Relaxed structures from a DFT study of interstitial H in amorphous In-Ga-Zn oxide (In:Ga:Zn = 1:4:1)

They can include metastable forms and reference structures, such as a clean host or a free molecule. Learned potentials proposed many of the starting structures, and made any amorphous part.

A periodic cell (Ga48HIn12O102Zn12, charge +1), relaxed in HSE06:
175
Lattice="12.821 0 0 0 12.821 0 0 0 12.821" pbc="T T T"
O 5.958 4.973 0.149
O 10.896 1.623 0.187
O 11.833 11.393 0.248
Ga 4.449 1.262 0.27
O 6.224 1.863 0.521
O 0.215 7.712 0.539
O 10.41 8.979 0.504
Ga 12.705 1.607 0.616
O 8.697 3.811 0.571
O 1.503 4.865 0.647
In 3.313 11.016 0.59
In 4.508 6.407 0.781
O 2.751 7.472 0.778
Ga 6.866 3.585 0.946
O 10.517 6.253 0.901
Zn 7.638 7.373 0.934
O 7.616 9.345 1.184
O 3.457 2.723 1.254
O 1.525 10.283 1.304
O 3.704 0.036 1.414
Ga 7.39 0.574 1.38
O 0.731 0.231 1.504
Ga 11.463 7.713 1.549
Ga 9.456 5.038 1.769
Ga 9.297 9.717 1.774
Ga 0.031 11.325 1.837
Zn 10.06 2.19 1.938
O 5.879 7.528 1.881
Ga 1.329 8.515 1.894
O 0 2.889 2.01
O 4.442 10.157 2.169
Ga 0.618 4.637 2.266
Ga 6.088 9.341 2.267
Zn 2.392 0.983 2.468
O 8.297 1.722 2.463
O 8.213 6.192 2.496
O 12.346 9.093 2.513
O 6.542 12.391 2.64
O 9.407 11.293 2.688
O 6.537 3.803 2.758
O 4.227 5.53 2.825
O 12.526 6.161 2.791
O 10.354 3.92 2.859
Zn 3.575 3.642 3.026
O 11.063 0.985 3.075
Zn 6.243 5.705 3.07
O 9.941 8.528 3.138
Ga 12.527 1.931 3.579
O 1.776 4.284 3.619
O 1.798 7.977 3.627
O 12.17 11.379 3.607
Ga 7.808 11.532 3.703
Zn 5.28 0.561 3.829
Ga 7.557 2.676 3.85
O 3.715 1.817 3.94
O 6.895 9.912 3.864
Ga 3.827 10.4 3.92
Ga 11.304 9.596 4.038
O 1.2 0.995 4.107
Ga 10.524 12.397 4.133
In 3.394 6.824 4.235
O 2.046 10.853 4.193
In 8.728 7.13 4.3
Ga 12.23 6.699 4.495
O 4.357 8.706 4.536
Ga 10.372 4.175 4.708
O 10.483 6.085 4.717
O 6.54 6.65 4.72
O 4.574 11.82 4.819
O 8.792 12.588 4.828
O 6.523 1.629 4.894
O 12.046 3.081 4.958
O 8.62 3.591 5.011
Ga 0.771 12.184 4.985
O 12.205 8.386 5.178
In 1.28 9.286 5.319
Zn 1.108 4.266 5.416
O 10.475 10.463 5.489
O 11.699 0.214 5.631
Ga 2.908 1.507 5.594
In 6.233 8.759 5.555
O 8.27 8.386 5.82
O 2.7 5.799 5.91
O 0.088 5.955 6.152
O 0.354 10.918 6.335
O 1.939 0.121 6.379
Zn 5.787 2.489 6.448
O 2.344 3.101 6.422
O 5.121 4.341 6.395
Ga 6.175 5.837 6.363
Ga 11.54 1.933 6.483
O 10.505 4.308 6.625
Ga 4.901 12.019 6.615
In 8.347 0.434 6.795
O 4.404 1.069 6.76
O 2.438 8.36 6.773
O 9.777 1.903 6.894
O 7.816 5.379 6.916
Ga 11.374 11.508 6.941
O 6.706 12.064 6.916
Ga 8.79 3.564 7.015
In 9.787 9.034 7.022
O 5.135 9.983 6.984
O 5.366 7.336 7.073
Ga 3.472 4.487 7.189
Ga 11.327 5.788 7.239
Ga 1.54 6.791 7.302
O 7.335 2.426 7.641
Ga 4.087 8.542 7.609
O 12.692 2.579 7.713
O 10.063 7.019 7.794
O 9.725 12.002 7.773
Ga 1.269 12.339 7.978
O 11.298 9.962 8.162
O 12.306 12.677 8.215
Zn 1.773 2.486 8.3
O 2.542 5.653 8.401
Ga 8.62 5.984 8.449
O 8.326 9.677 8.393
O 0.381 7.766 8.479
In 6.448 10.807 8.6
O 3.707 3.263 8.726
O 4.507 11.87 8.699
Zn 4.322 1.065 8.788
O 12.093 5.261 8.796
O 8.836 4.209 8.935
Ga 0.076 9.514 8.919
O 1.499 10.722 8.863
O 2.252 0.72 9.178
Ga 12.162 3.525 9.266
Ga 7.326 3.109 9.432
O 3.79 8.836 9.396
Ga 9.318 11.243 9.442
Ga 11.543 0.53 9.731
O 7.678 6.906 9.705
O 7.663 12.079 9.678
O 5.754 1.861 9.899
O 1.094 3.464 9.901
O 11.07 2.261 9.969
Zn 12.389 6.73 9.995
Ga 8.074 8.668 9.963
In 3.219 10.844 10.007
Ga 2.099 4.979 10.059
O 6.153 4.434 10.195
O 6.433 9.446 10.234
Ga 4.591 3.312 10.388
O 10.379 12.257 10.59
O 9.351 9.764 10.735
O 8.168 2.265 10.847
O 12.496 9.852 10.804
O 1.254 6.354 10.915
Ga 4.933 8.644 10.863
O 0.087 0.263 10.957
Ga 1.871 0.948 11.047
O 10.918 7.463 10.961
In 7.109 0.535 11.144
O 10.838 4.688 11.332
Ga 6.654 5.854 11.287
O 3.375 4.466 11.357
O 3.572 1.847 11.518
In 9.899 2.956 11.609
Ga 10.891 9.197 11.557
O 2.137 11.839 11.643
O 5.273 7.082 11.666
Ga 0.246 11.399 11.667
O 4.178 10.088 11.755
Ga 10.034 6.17 11.912
H 5.278 11.622 11.93
O 5.417 12.569 12.082
O 8.204 6.476 12.172
O 1.16 2.196 12.287
Zn 10.24 12.529 12.539
Ga 2.482 3.421 12.671
Ga 1.42 6.55 12.684
O 8.348 12.772 12.808

A periodic cell (Ga48HIn12O102Zn12, charge +1), relaxed in r2SCAN:
175
Lattice="12.821 0 0 0 12.821 0 0 0 12.821" pbc="T T T"
O 10.878 1.587 0.195
O 6.066 4.977 0.163
O 11.82 11.299 0.234
Ga 4.466 1.3 0.314
O 6.287 1.868 0.528
O 8.773 3.797 0.546
O 0.255 7.767 0.53
O 10.403 8.878 0.51
In 3.646 11.202 0.456
Ga 12.706 1.586 0.597
O 1.446 4.876 0.615
In 4.529 6.345 0.752
O 2.787 7.442 0.773
O 10.656 6.177 0.878
Ga 6.928 3.565 0.958
Zn 7.6 7.399 0.965
O 3.562 2.848 1.205
O 7.642 9.353 1.214
O 1.658 10.384 1.17
Ga 7.4 0.536 1.391
O 0.681 0.194 1.495
O 3.772 0.141 1.634
Ga 11.548 7.715 1.613
Ga 9.502 5.044 1.767
Ga 1.485 8.624 1.772
Ga 9.335 9.695 1.786
Ga 0.063 11.218 1.844
Zn 10.062 2.198 1.94
O 5.864 7.523 1.897
O 12.786 2.906 1.981
O 4.484 10.184 2.133
Ga 0.577 4.668 2.24
Ga 6.102 9.346 2.285
Zn 2.302 0.848 2.546
O 8.317 1.691 2.466
O 8.268 6.218 2.465
O 12.418 9.25 2.46
O 6.553 12.351 2.649
O 9.444 11.265 2.725
O 6.645 3.826 2.768
O 4.242 5.493 2.813
O 12.504 6.223 2.809
O 10.357 3.925 2.889
Zn 3.523 3.627 3.019
O 11.037 1.017 3.11
Zn 6.256 5.698 3.051
O 10.053 8.484 3.127
O 1.854 8.064 3.531
Ga 12.505 1.973 3.564
O 1.727 4.32 3.605
O 12.184 11.427 3.647
Zn 5.199 0.56 3.706
Ga 7.822 11.534 3.732
Ga 7.567 2.623 3.865
O 6.957 9.886 3.873
Ga 3.824 10.433 3.862
O 3.685 1.86 3.961
Ga 11.352 9.631 4.047
O 1.158 1.03 4.122
O 2.042 10.926 4.131
Ga 10.53 12.406 4.147
In 3.4 6.848 4.169
In 8.75 7.149 4.295
Ga 12.209 6.674 4.55
O 4.377 8.735 4.491
Ga 10.364 4.154 4.746
O 6.585 6.648 4.687
O 6.462 1.59 4.846
O 10.472 6.063 4.779
O 4.579 11.832 4.791
O 8.801 12.609 4.85
O 12.045 3.093 4.98
Ga 0.739 12.214 4.998
O 8.652 3.478 5.064
O 12.254 8.384 5.155
In 1.317 9.325 5.25
Zn 1.095 4.247 5.415
In 6.247 8.761 5.545
O 10.488 10.447 5.511
Ga 2.931 1.522 5.616
O 11.686 0.209 5.67
O 2.68 5.822 5.86
O 8.286 8.369 5.852
O 0.06 5.925 6.226
O 5.129 4.329 6.328
Ga 6.197 5.815 6.314
O 0.372 10.922 6.346
O 1.921 0.157 6.383
Zn 5.783 2.471 6.41
O 2.372 3.134 6.418
Ga 11.546 1.918 6.501
Ga 4.923 12.005 6.587
O 10.513 4.271 6.675
O 2.439 8.386 6.721
In 8.35 0.41 6.843
O 4.412 1.058 6.782
O 7.825 5.334 6.906
O 6.725 12.009 6.912
O 9.813 1.864 7.038
O 5.365 7.301 7.022
O 5.139 9.968 6.96
Ga 11.382 11.495 6.976
Ga 8.798 3.513 7.062
In 9.783 9.043 7.071
Ga 3.497 4.533 7.157
Ga 1.555 6.821 7.245
Ga 11.293 5.77 7.307
O 7.316 2.378 7.635
Ga 4.091 8.52 7.561
O 12.775 2.581 7.661
O 10.035 7.007 7.847
O 9.707 11.934 7.802
Ga 1.286 12.348 7.989
O 11.33 9.947 8.187
O 12.312 12.691 8.25
Zn 1.883 2.5 8.29
O 2.562 5.711 8.364
O 0.38 7.758 8.445
Ga 8.574 5.956 8.456
O 8.312 9.636 8.459
In 6.423 10.752 8.621
O 3.739 3.347 8.722
O 4.503 11.839 8.686
Zn 4.332 1.008 8.796
Ga 0.121 9.525 8.925
O 1.538 10.728 8.86
O 8.81 4.168 8.972
O 11.831 5.212 8.991
O 2.264 0.748 9.178
Ga 12.274 3.455 9.2
O 3.805 8.781 9.331
Ga 7.298 3.003 9.454
Ga 9.271 11.256 9.502
O 7.658 6.879 9.729
O 7.6 12.062 9.718
Ga 11.572 0.509 9.799
O 5.705 1.814 9.905
O 1.167 3.519 9.865
O 11.159 2.288 10.048
Ga 2.184 5.039 10.04
Zn 12.448 6.798 9.974
Ga 8.067 8.654 10.049
In 3.255 10.805 10.038
O 6.184 4.374 10.224
H 10.61 4.875 10.279
O 6.411 9.414 10.306
Ga 4.582 3.31 10.408
O 10.345 12.287 10.617
O 8.117 2.081 10.828
Ga 4.887 8.561 10.844
O 9.372 9.768 10.794
O 12.578 9.867 10.819
O 1.27 6.379 10.895
O 0.103 0.242 11.03
O 10.983 7.511 10.968
Ga 1.897 0.968 11.059
O 10.469 4.761 11.242
In 6.873 0.394 11.25
Ga 6.683 5.834 11.275
O 3.412 4.56 11.375
O 3.544 1.962 11.528
In 9.807 2.808 11.622
O 5.263 7 11.635
Ga 10.966 9.271 11.6
O 2.227 11.928 11.642
O 3.908 9.804 11.754
Ga 0.374 11.377 11.763
Ga 9.998 6.387 11.994
O 8.191 6.603 12.185
O 5.133 12.555 12.228
O 1.146 2.231 12.28
Ga 2.5 3.448 12.65
Zn 10.222 12.455 12.571
Ga 1.436 6.57 12.672
O 8.325 12.69 12.817

A periodic cell (Ga48HIn12O102Zn12, charge +1), relaxed in HSE06:
175
Lattice="12.821 0 0 0 12.821 0 0 0 12.821" pbc="T T T"
O 8.325 12.715 0.005
O 10.881 1.602 0.199
O 6.054 4.997 0.177
O 11.84 11.325 0.239
Ga 4.467 1.297 0.31
O 6.277 1.889 0.546
O 8.763 3.811 0.544
O 0.267 7.751 0.54
O 10.418 8.899 0.5
In 3.647 11.199 0.45
Ga 12.707 1.593 0.607
O 1.437 4.863 0.616
In 4.54 6.375 0.762
O 2.789 7.428 0.766
O 10.64 6.191 0.882
Ga 6.922 3.583 0.961
Zn 7.611 7.401 0.965
O 3.555 2.846 1.202
O 7.658 9.353 1.223
O 1.672 10.382 1.189
Ga 7.394 0.561 1.393
O 0.676 0.209 1.515
O 3.75 0.134 1.6
Ga 11.551 7.722 1.602
Ga 9.496 5.047 1.769
Ga 1.482 8.623 1.773
Ga 9.351 9.692 1.787
Ga 0.077 11.228 1.839
O 5.872 7.537 1.894
Zn 10.068 2.197 1.958
O 12.772 2.905 1.993
O 4.5 10.198 2.134
Ga 0.573 4.661 2.242
Ga 6.114 9.357 2.28
O 12.422 9.248 2.448
O 8.312 1.711 2.467
O 8.277 6.23 2.472
Zn 2.309 0.849 2.553
O 9.451 11.254 2.732
O 6.567 12.372 2.656
O 6.652 3.848 2.768
O 4.24 5.518 2.824
O 12.507 6.212 2.816
O 10.346 3.932 2.891
Zn 3.523 3.633 3.009
O 11.036 1.007 3.122
Zn 6.256 5.716 3.057
O 10.068 8.482 3.12
O 1.869 8.072 3.527
Ga 12.505 1.959 3.571
O 1.725 4.306 3.597
O 12.195 11.417 3.644
Zn 5.215 0.565 3.74
Ga 7.829 11.532 3.719
Ga 7.568 2.646 3.863
O 6.945 9.899 3.873
Ga 3.839 10.431 3.863
O 3.674 1.85 3.966
Ga 11.366 9.63 4.039
O 1.153 1.019 4.134
In 3.397 6.859 4.175
O 2.063 10.919 4.156
Ga 10.536 12.393 4.154
In 8.762 7.152 4.29
Ga 12.201 6.675 4.547
O 4.383 8.731 4.495
Ga 10.362 4.153 4.748
O 6.602 6.649 4.697
O 6.462 1.623 4.845
O 10.47 6.063 4.778
O 4.591 11.826 4.802
O 8.804 12.586 4.855
O 12.031 3.082 4.978
Ga 0.745 12.205 5.004
O 8.65 3.49 5.065
O 12.277 8.386 5.131
In 1.327 9.325 5.248
Zn 1.118 4.266 5.41
In 6.255 8.757 5.536
O 10.5 10.437 5.508
Ga 2.924 1.519 5.622
O 11.683 0.199 5.674
O 8.295 8.387 5.822
O 2.674 5.827 5.854
O 0.053 5.934 6.227
O 5.123 4.34 6.347
Ga 6.195 5.82 6.318
O 0.376 10.915 6.34
O 1.916 0.157 6.392
Zn 5.786 2.474 6.426
O 2.368 3.133 6.423
Ga 11.54 1.914 6.49
Ga 4.931 12.008 6.592
O 10.506 4.274 6.671
O 2.442 8.385 6.718
In 8.368 0.4 6.835
O 4.407 1.056 6.783
O 7.81 5.33 6.92
O 6.72 12.049 6.949
O 9.805 1.864 7.016
O 5.367 7.312 7.011
O 5.163 9.972 6.956
Ga 11.386 11.484 6.973
Ga 8.793 3.514 7.06
In 9.771 9.046 7.064
Ga 3.491 4.531 7.162
Ga 1.554 6.826 7.247
Ga 11.287 5.767 7.306
Ga 4.1 8.533 7.549
O 7.322 2.381 7.644
O 12.754 2.558 7.67
O 10.025 7.005 7.826
O 9.71 11.93 7.807
Ga 1.28 12.349 7.995
O 11.331 9.93 8.163
Zn 1.871 2.5 8.295
O 12.308 12.671 8.255
O 2.55 5.704 8.358
O 8.298 9.641 8.435
Ga 8.575 5.952 8.454
O 0.389 7.759 8.457
In 6.423 10.765 8.624
O 3.726 3.356 8.729
O 4.493 11.822 8.686
Zn 4.329 0.992 8.802
Ga 0.113 9.524 8.918
O 1.529 10.727 8.861
O 8.805 4.168 8.967
O 11.811 5.203 8.991
O 2.261 0.747 9.181
Ga 12.257 3.447 9.196
O 3.807 8.783 9.32
Ga 7.299 3.005 9.458
Ga 9.267 11.258 9.505
O 7.669 6.877 9.729
O 7.597 12.04 9.747
Ga 11.569 0.507 9.795
O 5.702 1.815 9.904
O 1.147 3.524 9.854
Ga 2.182 5.024 10.033
Zn 12.456 6.779 9.975
Ga 8.056 8.654 10.014
In 3.242 10.792 10.028
O 11.149 2.281 10.052
O 6.186 4.366 10.245
H 10.608 4.865 10.285
O 6.404 9.407 10.278
Ga 4.58 3.302 10.404
O 10.349 12.281 10.617
O 8.115 2.084 10.834
Ga 4.886 8.566 10.833
O 9.374 9.748 10.758
O 12.557 9.866 10.81
O 1.272 6.357 10.902
O 0.106 0.24 11.012
O 10.985 7.487 10.975
Ga 1.899 0.954 11.063
O 10.457 4.747 11.242
In 6.882 0.395 11.255
Ga 6.673 5.836 11.283
O 3.401 4.535 11.365
O 3.542 1.946 11.529
In 9.802 2.803 11.628
O 5.261 7.01 11.633
Ga 10.952 9.247 11.576
O 2.213 11.909 11.63
O 3.923 9.823 11.738
Ga 0.356 11.379 11.743
Ga 9.99 6.37 11.994
O 8.187 6.59 12.184
O 5.16 12.563 12.239
O 1.148 2.218 12.283
Ga 2.496 3.438 12.648
Zn 10.225 12.471 12.57
Ga 1.44 6.554 12.676

A periodic cell (Ga48HIn12O102Zn12, charge +1), relaxed in r2SCAN:
175
Lattice="12.821 0 0 0 12.821 0 0 0 12.821" pbc="T T T"
O 6.015 4.92 0.124
O 10.904 1.596 0.202
Ga 4.446 1.347 0.289
O 11.84 11.374 0.269
O 6.281 1.823 0.502
O 0.239 7.773 0.519
O 10.421 8.968 0.498
In 3.476 11.097 0.526
Ga 12.713 1.572 0.647
O 8.768 3.779 0.595
O 1.431 4.862 0.604
In 4.528 6.337 0.753
O 2.762 7.405 0.823
Ga 6.922 3.556 0.941
O 10.582 6.247 0.879
Zn 7.66 7.354 0.898
O 3.544 2.841 1.195
O 7.644 9.322 1.172
O 1.635 10.329 1.284
Ga 7.459 0.556 1.402
O 3.779 0.111 1.509
O 0.723 0.192 1.548
Ga 11.504 7.74 1.562
Ga 9.508 5.059 1.77
Ga 1.423 8.557 1.836
Ga 9.319 9.723 1.765
Zn 10.074 2.226 1.931
O 5.904 7.491 1.857
Ga 0.056 11.229 1.864
O 0.016 2.886 2.022
O 4.479 10.132 2.12
Ga 0.583 4.663 2.245
Ga 6.113 9.307 2.247
Zn 2.344 0.88 2.523
O 8.333 1.707 2.494
O 8.239 6.194 2.479
O 12.388 9.216 2.476
O 6.557 12.364 2.603
O 6.572 3.788 2.748
O 9.414 11.301 2.695
O 4.252 5.497 2.816
O 12.512 6.221 2.77
O 10.399 3.943 2.878
Zn 3.537 3.642 3.011
O 11.044 1.024 3.106
Zn 6.264 5.688 3.055
O 9.995 8.521 3.121
Zn 5.225 0.604 3.633
Ga 12.516 1.957 3.6
O 1.761 4.361 3.604
O 1.817 8.014 3.592
O 12.165 11.421 3.647
Ga 7.807 11.532 3.708
Ga 3.798 10.38 3.836
O 3.677 1.835 3.924
Ga 7.546 2.649 3.869
O 6.926 9.891 3.851
Ga 11.312 9.631 4.045
O 1.187 1.019 4.151
In 3.385 6.808 4.196
O 2.043 10.891 4.168
Ga 10.51 12.425 4.151
In 8.724 7.152 4.289
Ga 12.216 6.701 4.497
O 4.351 8.72 4.522
O 4.627 11.822 4.631
Ga 10.368 4.179 4.731
O 10.472 6.092 4.737
O 6.536 6.657 4.696
O 8.766 12.611 4.843
O 6.441 1.603 4.852
O 12.063 3.106 4.991
O 8.621 3.556 5.029
Ga 0.725 12.191 5.001
O 12.202 8.396 5.158
In 1.283 9.3 5.288
Zn 1.097 4.263 5.409
O 10.447 10.473 5.497
Ga 2.877 1.489 5.585
In 6.221 8.793 5.551
O 11.682 0.231 5.66
O 8.253 8.39 5.833
O 2.706 5.793 5.898
O 0.083 5.956 6.145
Ga 6.174 5.857 6.348
O 0.328 10.9 6.335
O 1.929 0.096 6.38
Zn 5.761 2.468 6.435
O 2.345 3.093 6.404
O 5.134 4.342 6.389
Ga 5.012 12.026 6.374
Ga 11.553 1.948 6.526
O 10.498 4.317 6.646
O 2.426 8.356 6.737
In 8.354 0.443 6.841
O 4.4 0.973 6.765
O 7.815 5.386 6.909
O 9.79 1.911 6.952
Ga 8.783 3.563 7.03
O 5.389 7.403 7.045
O 5.021 10.117 6.992
Ga 11.362 11.505 6.955
O 6.713 12.056 6.971
In 9.743 9.053 7.057
Ga 3.474 4.481 7.176
Ga 11.324 5.804 7.251
Ga 1.538 6.788 7.281
O 7.317 2.405 7.626
Ga 4.059 8.572 7.569
O 12.707 2.608 7.746
O 10.052 7.027 7.825
O 9.715 11.99 7.796
Ga 1.276 12.35 7.998
O 11.267 9.963 8.189
O 12.304 12.674 8.22
Zn 1.779 2.511 8.316
O 2.541 5.651 8.386
O 0.371 7.772 8.446
O 8.248 9.692 8.419
Ga 8.607 5.981 8.459
O 3.713 3.24 8.695
In 6.348 10.854 8.713
Zn 4.318 0.981 8.799
O 12.129 5.275 8.792
O 1.492 10.703 8.835
O 8.821 4.196 8.946
Ga 0.058 9.514 8.911
O 2.24 0.741 9.165
Ga 12.16 3.547 9.319
O 4.574 11.894 9.278
Ga 7.312 3.073 9.438
O 3.795 8.747 9.357
Ga 9.286 11.243 9.47
Ga 11.541 0.512 9.745
O 7.642 6.9 9.705
O 7.657 12.122 9.71
O 5.75 1.836 9.905
O 1.103 3.479 9.949
O 11.067 2.247 9.969
Zn 12.402 6.758 9.977
Ga 8.032 8.67 9.989
Ga 2.096 5.015 10.058
In 3.119 10.68 10.095
O 6.142 4.419 10.153
O 6.4 9.441 10.33
Ga 4.576 3.305 10.37
O 10.379 12.24 10.609
O 9.339 9.755 10.746
O 12.519 9.861 10.808
O 8.152 2.262 10.88
O 1.269 6.412 10.896
O 10.937 7.472 10.945
Ga 4.9 8.564 10.87
O 0.089 0.253 10.967
Ga 1.871 0.953 11.041
In 7.06 0.533 11.215
H 4.809 12.419 11.188
O 3.383 4.511 11.346
O 10.888 4.669 11.291
Ga 6.689 5.815 11.262
O 3.562 1.891 11.499
In 9.91 2.943 11.614
Ga 10.903 9.209 11.552
O 5.292 7.005 11.655
Ga 0.275 11.399 11.714
O 2.16 11.885 11.68
O 3.883 9.76 11.818
Ga 10.086 6.156 11.894
O 5.211 12.543 12.07
O 8.249 6.43 12.161
O 1.175 2.166 12.326
Ga 2.467 3.449 12.641
Zn 10.258 12.505 12.553
Ga 1.417 6.567 12.675
O 8.356 12.719 12.81

A periodic cell (Ga48HIn12O102Zn12, charge +1), relaxed in HSE06:
175
Lattice="12.821 0 0 0 12.821 0 0 0 12.821" pbc="T T T"
O 5.997 4.947 0.146
O 10.904 1.611 0.201
Ga 4.448 1.33 0.273
O 11.85 11.39 0.268
O 6.265 1.845 0.523
O 0.244 7.748 0.532
O 10.43 8.988 0.493
In 3.447 11.072 0.533
Ga 12.713 1.584 0.642
O 8.745 3.795 0.597
O 1.442 4.851 0.613
In 4.534 6.374 0.769
O 2.76 7.402 0.816
O 10.55 6.27 0.896
Zn 7.662 7.359 0.913
Ga 6.906 3.576 0.951
O 3.521 2.808 1.199
O 7.653 9.326 1.185
O 1.625 10.322 1.303
Ga 7.449 0.583 1.4
O 3.757 0.088 1.461
O 0.719 0.209 1.549
Ga 11.5 7.745 1.552
Ga 9.492 5.059 1.774
Ga 1.406 8.549 1.846
Ga 9.327 9.721 1.769
Zn 10.078 2.224 1.946
O 5.904 7.51 1.864
Ga 0.059 11.251 1.857
O 12.818 2.885 2.023
O 4.481 10.137 2.125
Ga 0.587 4.652 2.249
Ga 6.118 9.323 2.247
Zn 2.357 0.895 2.506
O 8.327 1.724 2.496
O 8.238 6.201 2.495
O 12.384 9.196 2.473
O 6.569 12.383 2.608
O 9.419 11.292 2.701
O 6.57 3.805 2.757
O 4.245 5.52 2.828
O 12.52 6.201 2.782
O 10.382 3.947 2.879
Zn 3.54 3.647 3.001
O 11.045 1.009 3.109
Zn 6.259 5.703 3.068
O 9.996 8.524 3.122
Ga 12.518 1.942 3.597
O 1.759 4.328 3.601
O 1.832 8.019 3.592
O 12.174 11.407 3.638
Zn 5.242 0.608 3.666
Ga 7.812 11.533 3.698
Ga 3.812 10.378 3.845
O 3.674 1.822 3.924
Ga 7.547 2.667 3.869
O 6.912 9.907 3.853
Ga 11.322 9.624 4.041
O 1.185 1.005 4.144
In 3.386 6.82 4.207
O 2.061 10.881 4.192
Ga 10.515 12.411 4.153
In 8.736 7.155 4.291
Ga 12.213 6.697 4.497
O 4.357 8.717 4.532
O 4.64 11.817 4.641
Ga 10.366 4.177 4.729
O 10.471 6.091 4.736
O 6.551 6.661 4.711
O 8.771 12.589 4.848
O 6.445 1.628 4.856
O 12.05 3.091 4.982
O 8.623 3.561 5.033
Ga 0.737 12.185 5
O 12.225 8.393 5.141
In 1.291 9.298 5.29
Zn 1.109 4.267 5.407
In 6.229 8.785 5.543
O 10.463 10.463 5.496
Ga 2.88 1.485 5.586
O 11.681 0.219 5.656
O 8.261 8.409 5.809
O 2.702 5.799 5.894
O 0.08 5.958 6.149
O 0.337 10.898 6.329
O 1.921 0.105 6.384
O 2.352 3.091 6.404
O 5.132 4.354 6.401
Ga 6.173 5.863 6.356
Ga 5.027 12.026 6.379
Ga 11.547 1.938 6.506
Zn 5.768 2.473 6.45
O 10.494 4.316 6.639
O 2.428 8.357 6.74
In 8.372 0.432 6.835
O 4.399 0.967 6.765
O 9.788 1.907 6.938
O 7.805 5.384 6.921
Ga 11.37 11.493 6.95
Ga 8.784 3.562 7.031
O 5.389 7.414 7.037
O 5.041 10.123 6.99
O 6.712 12.088 7.003
In 9.733 9.059 7.054
Ga 3.471 4.482 7.175
Ga 11.317 5.8 7.247
Ga 1.537 6.792 7.285
O 7.326 2.409 7.633
Ga 4.067 8.587 7.562
O 12.702 2.584 7.731
O 10.044 7.027 7.801
O 9.72 11.979 7.795
Ga 1.27 12.345 7.997
O 11.277 9.947 8.165
O 12.301 12.661 8.221
Zn 1.783 2.5 8.31
O 2.531 5.645 8.38
O 8.242 9.696 8.405
Ga 8.609 5.98 8.457
O 0.38 7.765 8.464
O 3.714 3.247 8.693
In 6.351 10.865 8.719
Zn 4.323 0.97 8.805
O 12.088 5.262 8.799
O 1.488 10.701 8.841
O 8.819 4.2 8.939
Ga 0.056 9.508 8.91
O 2.237 0.732 9.165
Ga 12.164 3.529 9.287
O 4.574 11.884 9.279
Ga 7.316 3.081 9.44
O 3.8 8.763 9.351
Ga 9.288 11.245 9.469
Ga 11.541 0.515 9.739
O 7.658 6.902 9.706
O 7.661 12.105 9.728
O 5.753 1.845 9.902
O 1.097 3.479 9.921
O 11.073 2.25 9.974
Zn 12.402 6.735 9.987
Ga 8.026 8.672 9.966
Ga 2.099 5.002 10.052
In 3.117 10.686 10.09
O 6.149 4.415 10.179
O 6.397 9.436 10.308
Ga 4.577 3.301 10.362
O 10.381 12.243 10.604
O 9.345 9.743 10.718
O 12.502 9.86 10.801
O 8.163 2.261 10.871
O 1.268 6.383 10.906
Ga 4.898 8.575 10.862
O 0.091 0.249 10.952
Ga 1.872 0.939 11.041
O 10.936 7.459 10.958
In 7.082 0.539 11.207
H 4.84 12.419 11.185
O 3.375 4.482 11.335
O 10.858 4.672 11.33
Ga 6.673 5.822 11.277
O 3.558 1.873 11.495
Ga 10.893 9.196 11.54
In 9.909 2.945 11.613
O 5.281 7.018 11.656
Ga 0.258 11.398 11.696
O 2.143 11.866 11.672
O 3.896 9.785 11.807
Ga 10.064 6.161 11.909
O 5.256 12.57 12.05
O 8.23 6.441 12.165
O 1.169 2.165 12.311
Zn 10.259 12.523 12.547
Ga 2.467 3.434 12.64
Ga 1.421 6.55 12.681
O 8.354 12.748 12.816
